Relaxed structures: Pnma GeSe(100) on I-42d CdSnAs2(110)

6 cells of GeSe(100) on 2 of CdSnAs2(110), with [010] along [1-11]; the film is strained by +4.3% and −4.1% in the plane and +0.0% along its normal. The learned potential PET-MAD placed the film on the substrate, for up to three pairs of terminations. DFT then relaxed up to 6 Å on each side of the interface, with the rest of the substrate held and the rest of the film rigid, and the same atoms of each slab alone.

The interface (44 As, 22 Cd, 60 Ge, 60 Se and 22 Sn atoms), relaxed in r2SCAN+rVV10:
208
Lattice="7.3937 0 0 2.7411 14.0365 0 0 0 64" pbc="T T F"
As 2.459 6.305 7.192
As 7.526 13.323 7.192
As 7.243 2.714 7.461
As 4.917 9.732 7.461
Cd 2.219 3.846 8.047
Cd 7.287 10.865 8.047
Sn 6.97 0.182 8.051
Sn 4.644 7.2 8.051
Cd 1.462 6.981 9.58
Cd 6.529 13.999 9.58
Sn 6.2 3.55 9.71
As 6.321 6.177 9.742
Sn 3.874 10.568 9.71
As 3.995 13.195 9.742
As 3.746 2.615 9.782
As 8.813 9.633 9.782
Cd 7.38 0.013 11.929
As 7.421 2.658 11.88
Sn 2.511 3.5 11.91
As 2.559 6.132 11.882
Cd 5.054 7.031 11.929
As 5.094 9.677 11.88
Sn 7.579 10.518 11.91
As 7.626 13.15 11.882
As 3.737 2.616 14.04
As 8.805 9.634 14.04
Sn 3.697 0 14.06
Cd 6.231 3.509 14.06
As 6.294 6.157 14.079
Sn 1.371 7.018 14.06
Cd 3.904 10.527 14.06
As 3.968 13.175 14.079
Sn 0 0 16.224
As 7.434 2.616 16.243
Cd 2.534 3.509 16.224
As 2.597 6.157 16.204
Sn 5.067 7.018 16.224
As 5.108 9.634 16.243
Cd 7.601 10.527 16.224
As 7.664 13.175 16.204
Cd 3.697 0 18.388
As 3.76 2.648 18.407
Sn 6.231 3.509 18.388
As 6.271 6.125 18.369
Cd 1.371 7.018 18.388
As 8.828 9.666 18.407
Sn 3.904 10.527 18.388
As 3.945 13.143 18.369
As 7.457 2.648 20.533
As 5.131 9.666 20.533
Cd 0 0 20.552
Sn 2.534 3.509 20.552
As 2.574 6.125 20.572
Cd 5.067 7.018 20.552
Sn 7.601 10.527 20.552
As 7.642 13.143 20.572
Sn 3.697 0 22.716
As 3.737 2.616 22.697
Cd 6.231 3.509 22.716
As 6.294 6.157 22.736
Sn 1.371 7.018 22.716
As 8.805 9.634 22.697
Cd 3.904 10.527 22.716
As 3.968 13.175 22.736
As 2.628 6.122 24.845
Sn 0.006 0.028 24.861
As 7.402 2.646 24.914
Cd 2.535 3.461 24.931
Sn 5.087 7.034 24.871
As 5.114 9.648 24.875
Cd 7.602 10.54 24.865
As 7.667 13.192 24.874
As 6.314 6.143 27.006
As 8.868 9.571 27.012
Sn 3.9 10.565 27.003
As 4.009 13.179 26.973
Sn 6.165 3.524 27.067
Cd 1.454 6.904 27.076
As 3.699 2.621 27.197
Cd 6.55 13.999 27.152
Sn 7.384 10.817 28.714
Cd 7.053 0.124 28.782
Cd 4.841 7.28 28.847
As 7.277 2.724 29.277
Sn 2.355 3.645 29.254
As 5.018 9.889 29.257
As 2.508 6.223 29.395
As 7.493 13.209 29.509
Ge 2.303 7.278 31.837
Ge 2.614 2.65 31.999
Ge 5.978 7.329 32.031
Ge 5.55 12.053 32.004
Ge 6.277 2.939 32.08
Ge 9.399 12.066 32.071
Se 0.722 1.088 32.202
Se 4.479 1.078 32.231
Se 7.522 10.388 32.188
Se 4.183 5.598 32.342
Se 7.84 5.618 32.304
Se 3.789 10.288 32.454
Se 2.453 3.391 34.404
Se 5.86 7.979 34.483
Se 5.496 12.754 34.507
Se 9.168 12.789 34.519
Se 2.111 8.011 34.617
Ge 0.889 0.442 34.749
Se 6.154 3.394 34.683
Ge 7.68 9.71 34.748
Ge 4.54 0.459 34.774
Ge 7.973 5.122 34.816
Ge 4.269 5.096 34.854
Ge 3.935 9.669 34.917
Ge 2.688 1.594 37.547
Ge 6.385 1.594 37.547
Ge 2.369 6.273 37.547
Ge 6.066 6.273 37.547
Ge 5.748 10.952 37.547
Ge 9.444 10.952 37.547
Se 0.802 3.298 37.835
Se 4.499 3.298 37.835
Se 4.18 7.977 37.835
Se 7.877 7.977 37.835
Se 3.862 12.656 37.835
Se 7.559 12.656 37.835
Se 2.814 0.959 40.045
Se 6.511 0.959 40.045
Se 2.495 5.638 40.045
Se 6.192 5.638 40.045
Se 2.177 10.316 40.045
Se 5.874 10.316 40.045
Ge 4.378 3.93 40.332
Ge 8.075 3.93 40.332
Ge 4.06 8.609 40.332
Ge 7.757 8.609 40.332
Ge 3.741 13.288 40.332
Ge 7.438 13.288 40.332
Ge 2.648 2.785 43.001
Ge 6.345 2.785 43.001
Ge 2.329 7.464 43.001
Ge 6.026 7.464 43.001
Ge 5.708 12.143 43.001
Ge 9.405 12.143 43.001
Se 0.836 1.081 43.292
Se 4.533 1.081 43.292
Se 4.214 5.76 43.292
Se 7.911 5.76 43.292
Se 3.896 10.438 43.292
Se 7.593 10.438 43.292
Se 2.521 3.422 45.494
Se 6.218 3.422 45.494
Se 2.202 8.101 45.494
Se 5.899 8.101 45.494
Se 5.581 12.78 45.494
Se 9.278 12.78 45.494
Ge 0.957 0.45 45.785
Ge 4.654 0.45 45.785
Ge 4.336 5.129 45.785
Ge 8.032 5.129 45.785
Ge 4.017 9.808 45.785
Ge 7.714 9.808 45.785
Ge 2.688 1.594 48.449
Ge 6.385 1.594 48.449
Ge 2.369 6.273 48.449
Ge 6.066 6.273 48.449
Ge 5.748 10.952 48.449
Ge 9.444 10.952 48.449
Se 0.802 3.298 48.738
Se 4.499 3.298 48.738
Se 4.18 7.977 48.738
Se 7.877 7.977 48.738
Se 3.862 12.656 48.738
Se 7.559 12.656 48.738
Se 2.814 0.959 50.947
Se 6.511 0.959 50.947
Se 2.495 5.638 50.947
Se 6.192 5.638 50.947
Se 2.177 10.316 50.947
Se 5.874 10.316 50.947
Ge 4.378 3.93 51.235
Ge 8.075 3.93 51.235
Ge 4.06 8.609 51.235
Ge 7.757 8.609 51.235
Ge 3.741 13.288 51.235
Ge 7.438 13.288 51.235
Ge 2.574 2.798 54.019
Ge 6.271 2.798 54.019
Ge 2.255 7.477 54.019
Ge 5.952 7.477 54.019
Ge 5.634 12.156 54.019
Ge 9.331 12.156 54.019
Se 0.765 1.075 54.271
Se 4.462 1.075 54.271
Se 4.143 5.754 54.271
Se 7.84 5.754 54.271
Se 3.825 10.433 54.271
Se 7.521 10.433 54.271
Se 2.448 3.435 56.49
Se 6.145 3.435 56.49
Se 2.13 8.114 56.49
Se 5.827 8.114 56.49
Se 5.508 12.793 56.49
Se 9.205 12.793 56.49
Ge 0.892 0.475 56.74
Ge 4.588 0.475 56.74
Ge 4.27 5.154 56.74
Ge 7.967 5.154 56.74
Ge 3.951 9.833 56.74
Ge 7.648 9.833 56.74

The strained slab of Pnma GeSe(100) alone (60 Ge and 60 Se atoms), relaxed in r2SCAN+rVV10:
120
Lattice="7.3937 0 0 2.7411 14.0365 0 0 0 38.4" pbc="T T F"
Ge 2.573 2.819 6.878
Ge 6.269 2.82 6.878
Ge 2.255 7.498 6.878
Ge 5.952 7.498 6.877
Ge 5.633 12.177 6.878
Ge 9.33 12.177 6.878
Se 0.746 1.097 7.105
Se 4.444 1.097 7.105
Se 4.126 5.776 7.105
Se 7.823 5.776 7.105
Se 3.807 10.455 7.105
Se 7.504 10.455 7.105
Se 2.44 3.424 9.344
Se 6.137 3.424 9.344
Se 2.121 8.102 9.344
Se 5.818 8.102 9.344
Se 5.499 12.781 9.344
Se 9.196 12.781 9.344
Ge 0.878 0.473 9.587
Ge 4.575 0.473 9.587
Ge 4.256 5.152 9.587
Ge 7.953 5.152 9.587
Ge 3.938 9.831 9.587
Ge 7.635 9.831 9.587
Ge 2.685 1.6 12.354
Ge 6.382 1.6 12.354
Ge 2.367 6.279 12.354
Ge 6.064 6.279 12.354
Ge 5.745 10.958 12.354
Ge 9.442 10.958 12.354
Se 0.799 3.304 12.642
Se 4.496 3.304 12.642
Se 4.178 7.983 12.642
Se 7.874 7.983 12.642
Se 3.859 12.662 12.642
Se 7.556 12.662 12.642
Se 2.811 0.965 14.852
Se 6.508 0.965 14.852
Se 2.493 5.644 14.852
Se 6.189 5.644 14.852
Se 2.174 10.322 14.852
Se 5.871 10.322 14.852
Ge 4.376 3.936 15.139
Ge 8.073 3.936 15.139
Ge 4.057 8.615 15.139
Ge 7.754 8.615 15.139
Ge 3.739 13.293 15.139
Ge 7.436 13.293 15.139
Ge 2.645 2.791 17.808
Ge 6.342 2.791 17.808
Ge 2.327 7.47 17.808
Ge 6.023 7.47 17.808
Ge 5.705 12.148 17.808
Ge 9.402 12.148 17.808
Se 0.833 1.087 18.099
Se 4.53 1.087 18.099
Se 4.212 5.766 18.099
Se 7.909 5.766 18.099
Se 3.893 10.444 18.099
Se 7.59 10.444 18.099
Se 2.518 3.428 20.301
Se 6.215 3.428 20.301
Se 2.2 8.107 20.301
Se 5.896 8.107 20.301
Se 5.578 12.786 20.301
Se 9.275 12.786 20.301
Ge 0.955 0.456 20.593
Ge 4.652 0.456 20.593
Ge 4.333 5.135 20.593
Ge 8.03 5.135 20.593
Ge 4.014 9.814 20.593
Ge 7.711 9.814 20.593
Ge 2.685 1.6 23.256
Ge 6.382 1.6 23.256
Ge 2.367 6.279 23.256
Ge 6.064 6.279 23.256
Ge 5.745 10.958 23.256
Ge 9.442 10.958 23.256
Se 0.799 3.304 23.545
Se 4.496 3.304 23.545
Se 4.178 7.983 23.545
Se 7.874 7.983 23.545
Se 3.859 12.662 23.545
Se 7.556 12.662 23.545
Se 2.811 0.965 25.754
Se 6.508 0.965 25.754
Se 2.493 5.644 25.754
Se 6.189 5.644 25.754
Se 2.174 10.322 25.754
Se 5.871 10.322 25.754
Ge 4.376 3.936 26.042
Ge 8.073 3.936 26.042
Ge 4.057 8.615 26.042
Ge 7.754 8.615 26.042
Ge 3.739 13.293 26.042
Ge 7.436 13.293 26.042
Ge 2.571 2.804 28.826
Ge 6.268 2.804 28.826
Ge 2.253 7.483 28.826
Ge 5.949 7.483 28.826
Ge 5.631 12.162 28.826
Ge 9.328 12.162 28.826
Se 0.762 1.081 29.078
Se 4.459 1.081 29.078
Se 4.14 5.76 29.078
Se 7.837 5.76 29.078
Se 3.822 10.439 29.078
Se 7.519 10.439 29.078
Se 2.446 3.441 31.297
Se 6.142 3.441 31.297
Se 2.127 8.12 31.297
Se 5.824 8.12 31.297
Se 5.505 12.799 31.297
Se 9.202 12.799 31.297
Ge 0.889 0.481 31.547
Ge 4.586 0.481 31.547
Ge 4.267 5.16 31.547
Ge 7.964 5.16 31.547
Ge 3.948 9.839 31.547
Ge 7.645 9.839 31.547
